Relaxed structures from a DFT study of these cases:
- an O vacancy with added Se near the interface of amorphous SiO2 on amorphous InGaZnO4 (model 2)
- an O vacancy near the interface of amorphous SiO2 on amorphous InGaZnO4 (model 2)

They can include metastable forms and reference structures, such as a clean host or a free molecule. Learned potentials proposed many of the starting structures, and made any amorphous part.

A periodic cell (Ga20In20O149SeSi35Zn20, charge +3, net moment 1 μB), relaxed in HSE06:
245
Lattice="11 0 0 0 11 0 0 0 26.7144" pbc="T T T"
O 4.734 3.156 0.039
In 8.387 5.735 0.032
In 0.093 9.01 0.034
O 3.538 9.064 0.06
Zn 9.009 1.256 0.234
O 7.001 1.476 0.223
Zn 10.771 3.551 0.589
O 7.214 3.974 0.61
O 6.701 6.872 0.721
Zn 5.908 0.09 0.808
O 6.826 9.429 0.872
Ga 2.607 10.527 1.058
O 9.725 10.623 1.052
Zn 2.74 7.583 1.187
O 9.844 7.894 1.297
O 4.299 0.009 1.735
Zn 2.384 2.615 1.683
O 4.008 6.263 1.722
O 9.591 2.456 1.783
O 1.528 9.194 1.793
O 1.045 4.133 1.994
O 9.11 5.397 2.042
O 1.725 0.876 2.123
In 8.486 9.156 2.21
Zn 10.792 6.57 2.277
Zn 10.717 0.823 2.373
In 7.973 3.487 2.579
In 5.779 6.651 2.579
O 1.544 6.879 2.951
O 3.418 3.342 3.094
In 2.875 5.308 3.183
O 9.156 10.768 3.342
O 6.641 2.115 3.367
O 7.499 7.668 3.439
Ga 4.669 10.265 3.395
Ga 1.73 8.635 3.605
O 6.836 5.125 3.66
O 3.636 8.778 3.713
O 6.486 10.244 3.741
In 0.156 3.642 3.781
Ga 8.575 6.036 3.785
Zn 4.846 2.463 3.943
Zn 2.032 0.873 4.194
O 0.251 1.676 4.195
O 9.237 4.12 4.344
O 3.992 0.635 4.429
O 10.127 6.8 4.383
Ga 7.249 0.786 4.469
O 4.503 6.283 4.464
O 1.024 10.054 4.594
Zn 10.191 0.129 5.052
O 1.607 4.711 5.053
Zn 6.97 8.708 5.11
Ga 5.845 5.222 5.327
O 8.699 1.358 5.473
Ga 3.796 7.745 5.474
O 1.879 7.836 5.543
O 4.718 3.679 5.587
Ga 2.879 3.662 6.012
In 0.347 6.399 6.013
O 5.114 9.042 5.963
O 8.439 9.626 6.023
O 2.453 1.856 6.127
O 6.25 1.001 6.177
O 6.736 6.826 6.177
In 9.062 3.299 6.296
In 4.385 0.065 6.419
O 7.154 4.344 6.424
Ga 1.18 9.537 6.431
O 0.057 0.032 6.859
O 9.605 5.421 7.022
Zn 6.162 2.787 7.083
O 4.022 6.762 7.138
Zn 7.987 0.475 7.184
Ga 0.976 1.567 7.234
O 10.93 3.07 7.219
O 2.775 9.939 7.235
Ga 7.824 5.899 7.365
Zn 5.627 7.802 7.523
O 10.979 8.421 7.487
Ga 9.19 8.942 7.508
O 2.916 4.117 7.78
O 8.119 2.319 8.01
O 1.125 6.172 8.098
Ga 2.968 5.898 8.33
Zn 10.943 4.615 8.38
O 8.364 7.561 8.426
O 4.527 0.66 8.468
Zn 3.481 2.513 8.745
O 8.508 10.257 8.693
O 5.534 3.176 8.848
O 1.787 1.504 8.889
O 5.511 8.871 9.043
O 7.044 5.628 9.12
In 3.595 9.763 9.116
Ga 0.67 7.874 9.251
O 2.575 7.823 9.607
Ga 8.644 2.747 9.707
O 9.397 4.501 9.878
Ga 5.649 4.688 9.882
Ga 8.669 6.385 9.921
Zn 9.974 10.761 9.912
O 3.881 5.514 10.026
In 5.531 1.347 10.14
O 10.098 1.683 10.062
In 7.23 9.176 10.095
O 0.509 9.618 10.111
Ga 0.831 2.211 10.25
O 1.269 4.021 10.345
O 10.481 6.893 10.299
O 4.022 2.745 10.778
O 7.402 2.062 10.916
O 3.492 10.671 10.958
Zn 10.847 5.131 11.12
Ga 2.901 4.263 11.234
Ga 3.318 7.237 11.243
O 7.894 7.433 11.33
O 6.155 10.625 11.284
O 8.79 10.101 11.428
O 6.001 4.712 11.725
In 1.567 10.399 11.734
O 1.269 1.483 11.822
O 5.034 7.749 11.79
O 2.413 5.944 12.248
In 7.638 0.627 12.449
O 2.566 8.611 12.427
Zn 5.122 3.148 12.511
In 4.541 9.67 12.454
In 6.427 6.479 12.684
In 9.059 8.648 12.861
O 3.236 3.604 12.982
O 6.01 1.714 13.398
Se 10.93 5.18 13.418
Zn 1.318 7.426 13.422
O 0.005 8.9 13.601
In 1.525 2.186 13.743
O 1.552 0.014 13.818
O 9.357 4.531 14.035
O 7.952 7.271 14.025
O 8.347 10.442 14.064
O 5.232 10.357 14.193
In 3.065 5.175 14.323
O 5.043 6.147 14.334
O 10.642 2.269 14.482
Si 5.301 0.883 14.643
Si 0.692 9.985 14.695
O 3.806 1.5 14.921
Si 9.73 3.361 15.178
O 2.053 6.766 15.156
O 2.267 3.513 15.345
O 10.53 10.648 15.542
O 8.297 2.721 15.624
Si 8.962 10.323 15.592
Si 8.067 7.372 15.686
O 1.677 9.233 15.691
Si 5.088 6.941 15.785
O 4.108 8.214 15.799
O 6.147 1.183 15.966
O 8.789 8.768 15.989
Si 3.298 2.519 16.101
O 6.552 7.369 16.215
Si 2.539 7.977 16.16
O 10.435 4.166 16.413
O 8.873 6.198 16.385
Si 7.547 1.657 16.608
O 4.587 3.327 16.595
O 8.378 0.285 16.714
O 4.387 5.872 16.777
O 2.466 1.731 17.183
Si 9.752 5.271 17.389
Si 4.86 4.559 17.598
O 2.33 7.764 17.715
O 6.414 4.7 17.906
O 7.371 2.28 18.071
O 10.706 6.219 18.271
O 0.435 0.721 18.399
O 8.885 4.45 18.458
Si 1.75 1.663 18.619
Si 7.471 3.763 18.712
O 3.993 4.33 18.909
O 1.323 3.105 19.213
Si 2.576 7.846 19.312
O 9.81 9.658 19.371
O 2.841 0.951 19.575
O 3.686 6.776 19.732
Si 10.741 10.967 19.651
O 3.096 9.301 19.753
Si 10.906 6.488 19.876
O 1.206 7.425 20.035
Si 3.831 5.263 20.236
O 7.156 3.714 20.265
O 9.822 1.047 20.442
Si 2.571 10.642 20.488
Si 1.211 3.869 20.646
O 0.083 5.031 20.573
O 9.712 7.342 20.57
O 0.972 10.521 20.618
Si 9.268 8.89 20.73
O 2.584 4.637 21.021
O 5.155 5.261 21.104
O 7.678 8.95 21.068
Si 6.428 4.393 21.529
O 0.965 2.72 21.758
Si 9.345 0.513 21.898
O 9.813 9.91 21.933
O 3.238 10.892 21.916
O 7.732 0.457 22
O 7.395 5.418 22.269
O 5.583 9.858 22.297
Si 7.179 9.938 22.278
O 5.877 3.144 22.377
O 10.014 1.458 23.019
Si 4.375 10.642 23.011
Si 0.449 2.197 23.186
O 9.652 4.949 23.397
O 8.891 7.364 23.41
Si 8.304 5.845 23.517
O 4.964 1.005 23.649
Si 5.326 2.565 23.74
O 7.757 9.631 23.772
O 1.375 1.169 24.051
O 3.953 3.305 24.243
O 0.499 3.438 24.211
O 3.757 9.781 24.221
O 0.975 5.967 24.287
Si 8.864 8.633 24.408
Si 10.81 4.856 24.479
O 3.278 7.247 24.824
O 6.467 2.855 24.859
O 7.562 5.594 24.901
O 10.252 9.241 24.906
Si 4.002 8.619 25.293
Si 2.082 6.324 25.4
O 5.599 8.357 25.411
Si 1.193 1.25 25.66
Si 3.459 3.49 25.753
O 8.185 8.085 25.813
O 2.743 4.915 25.973
O 10.248 4.902 26.025
O 10.79 1.827 26.221
O 2.376 2.327 26.281
O 1.498 10.79 26.287
Si 6.347 2.923 26.46
Si 6.739 8.2 26.508
O 1.344 7.139 26.593

A periodic cell (Ga20In20O150Si35Zn20), relaxed in r2SCAN:
245
Lattice="11 0 0 0 11 0 0 0 26.7144" pbc="T T T"
O 4.791 3.152 0.01
In 0.033 9.015 0.028
In 8.476 5.856 0.122
O 3.533 9.038 0.097
Zn 9.065 1.153 0.232
O 7.049 1.484 0.193
Zn 10.769 3.509 0.613
O 7.258 4.01 0.589
O 6.693 6.929 0.711
O 6.839 9.509 0.874
Zn 5.95 0.203 0.991
O 9.787 10.523 0.959
Ga 2.573 10.499 1.076
Zn 2.704 7.558 1.23
O 9.75 7.767 1.228
O 4.261 0.025 1.742
Zn 2.385 2.53 1.739
O 3.994 6.234 1.693
O 9.585 2.405 1.78
O 1.471 9.158 1.792
O 1.068 4.062 2.004
O 1.658 0.823 2.13
O 9.133 5.334 2.091
In 8.526 9.219 2.225
Zn 10.751 6.566 2.337
Zn 10.603 0.712 2.422
In 7.948 3.449 2.577
In 5.758 6.663 2.582
O 1.526 6.832 2.925
O 3.552 3.311 2.986
In 2.868 5.239 3.171
O 6.643 1.994 3.294
O 7.512 7.643 3.421
Ga 4.604 10.232 3.404
O 8.975 10.814 3.486
O 6.799 5.089 3.649
Ga 1.675 8.586 3.62
O 3.579 8.732 3.675
O 6.404 10.174 3.707
In 0.111 3.595 3.789
Ga 8.543 6.002 3.824
Zn 4.875 2.381 3.98
Zn 1.964 0.821 4.226
O 0.198 1.621 4.215
O 3.913 0.607 4.422
Ga 7.404 0.662 4.36
O 9.193 4.104 4.372
O 4.479 6.256 4.45
O 10.108 6.789 4.394
O 0.954 10.006 4.596
O 1.6 4.663 5.028
Zn 10.109 0.082 5.109
Zn 6.936 8.68 5.083
Ga 5.804 5.188 5.332
Ga 3.753 7.703 5.471
O 1.845 7.779 5.528
O 8.673 1.384 5.563
O 4.67 3.635 5.576
O 5.072 8.998 5.93
Ga 2.837 3.625 6.041
O 8.392 9.577 6.01
O 6.22 0.973 6.131
In 0.292 6.357 6.07
O 2.407 1.814 6.153
O 6.722 6.816 6.169
In 4.365 0.033 6.416
In 9.041 3.297 6.352
O 7.095 4.329 6.435
Ga 1.13 9.49 6.442
O 0.018 10.987 6.897
Zn 6.131 2.736 7.083
O 9.57 5.379 7.09
O 4.005 6.697 7.121
Zn 7.9 0.481 7.194
O 2.742 9.875 7.209
Ga 0.931 1.532 7.274
O 10.928 3.066 7.27
Ga 7.782 5.883 7.393
Zn 5.596 7.785 7.502
O 10.932 8.342 7.453
Ga 9.147 8.915 7.5
O 2.841 4.098 7.806
O 8.059 2.344 8.044
O 1.076 6.132 8.158
Ga 2.94 5.893 8.358
O 4.462 0.62 8.46
Zn 10.937 4.555 8.515
O 8.369 7.533 8.477
Zn 3.444 2.474 8.734
O 8.471 10.263 8.651
O 5.444 3.147 8.827
O 1.747 1.467 8.931
O 5.466 8.837 9.023
O 7.051 5.567 9.14
In 3.536 9.722 9.123
Ga 0.637 7.805 9.273
O 2.565 7.752 9.6
Ga 8.601 2.768 9.734
Zn 9.984 10.736 9.829
Ga 5.628 4.65 9.868
O 9.417 4.49 10.013
O 3.844 5.471 10.045
Ga 8.69 6.334 9.971
O 0.533 9.59 10.007
O 10.039 1.657 10.052
In 7.214 9.132 10.072
In 5.465 1.271 10.159
Ga 0.775 2.15 10.303
O 1.152 3.977 10.461
O 10.498 6.883 10.461
O 3.916 2.677 10.771
O 7.325 2.109 10.905
O 3.493 10.641 10.99
Ga 2.85 4.21 11.212
Ga 3.297 7.196 11.261
O 7.882 7.386 11.344
O 6.168 10.565 11.314
Zn 10.831 5.126 11.385
O 8.846 10.097 11.363
O 5.944 4.68 11.722
In 1.546 10.289 11.719
O 5.011 7.704 11.809
O 1.162 1.353 11.861
O 2.347 5.887 12.255
In 7.703 0.643 12.365
Zn 5.078 3.113 12.441
O 2.521 8.519 12.453
In 4.55 9.633 12.503
In 6.443 6.45 12.683
In 9.086 8.62 12.781
O 3.175 3.535 12.982
O 5.968 1.687 13.298
O 10.872 5.29 13.298
Zn 1.154 7.21 13.35
O 0.035 8.812 13.633
In 1.691 2.07 13.737
O 9.554 4.805 13.846
O 1.714 10.902 13.863
O 8.343 10.469 14.02
O 7.941 7.355 14.067
In 3.06 5.189 14.266
O 5.207 10.368 14.278
O 10.825 2.502 14.397
O 5.049 6.124 14.366
Si 5.343 0.919 14.604
Si 0.741 9.919 14.683
O 3.857 1.565 14.957
Si 9.906 3.628 15.012
O 1.928 6.704 15.163
O 2.339 3.602 15.422
O 10.573 10.722 15.402
O 8.439 2.977 15.457
Si 9 10.429 15.515
Si 8.031 7.525 15.702
O 4.003 8.193 15.727
O 6.285 1.348 15.834
Si 5.066 6.984 15.772
O 1.555 9.179 15.841
Si 3.377 2.606 16.132
O 8.743 8.923 16.063
O 6.5 7.508 16.218
Si 2.456 7.903 16.153
O 10.514 4.406 16.321
Si 7.691 1.879 16.424
O 8.823 6.354 16.448
O 8.535 0.521 16.586
O 4.693 3.369 16.654
O 4.416 5.947 16.837
O 2.56 1.784 17.217
Si 9.788 5.423 17.349
Si 4.903 4.634 17.629
O 2.375 7.674 17.735
O 7.472 2.454 17.913
O 6.443 4.843 17.999
O 10.756 6.338 18.264
O 0.486 0.763 18.389
O 8.964 4.565 18.44
Si 1.8 1.712 18.621
Si 7.548 3.867 18.683
O 3.996 4.375 18.919
O 1.35 3.152 19.212
Si 2.613 7.858 19.317
O 9.834 9.698 19.351
Si 10.771 0.007 19.629
O 2.866 1.002 19.614
O 3.115 9.34 19.711
O 3.729 6.821 19.822
Si 10.94 6.545 19.875
O 1.244 7.473 20.077
O 7.244 3.703 20.245
Si 3.865 5.284 20.262
O 9.849 1.09 20.423
Si 2.593 10.665 20.487
O 0.111 5.077 20.561
O 9.734 7.385 20.572
O 0.991 10.544 20.608
Si 1.233 3.905 20.652
Si 9.285 8.934 20.715
O 7.69 8.999 21.043
O 2.612 4.662 21.05
O 5.214 5.229 21.095
Si 6.47 4.329 21.522
O 0.974 2.741 21.747
Si 9.36 0.556 21.88
O 9.833 9.955 21.913
O 3.255 10.884 21.923
O 7.74 0.501 21.962
O 5.872 3.068 22.327
O 7.409 5.318 22.339
O 5.596 9.873 22.305
Si 7.192 9.98 22.268
O 10.024 1.497 23.007
Si 4.377 10.634 23.041
Si 0.474 2.216 23.189
O 9.702 4.992 23.413
O 8.797 7.379 23.358
Si 8.319 5.832 23.562
O 4.971 0.994 23.684
Si 5.347 2.558 23.742
O 7.803 9.694 23.746
O 1.399 1.171 24.029
O 3.98 3.315 24.237
O 0.542 3.46 24.201
O 3.732 9.764 24.226
O 1.023 5.973 24.283
Si 8.869 8.637 24.379
Si 10.852 4.873 24.51
O 6.515 2.879 24.822
O 3.322 7.232 24.846
O 10.315 9.139 24.81
O 7.639 5.605 24.976
Si 4.007 8.624 25.331
Si 2.112 6.321 25.424
O 5.615 8.422 25.403
Si 1.227 1.236 25.656
Si 3.49 3.476 25.768
O 8.176 8.158 25.791
O 2.76 4.897 25.979
O 10.3 4.899 26.051
O 10.816 1.826 26.182
O 1.538 10.768 26.248
O 2.418 2.299 26.268
Si 6.414 2.945 26.441
Si 6.743 8.277 26.526
O 1.345 7.135 26.59
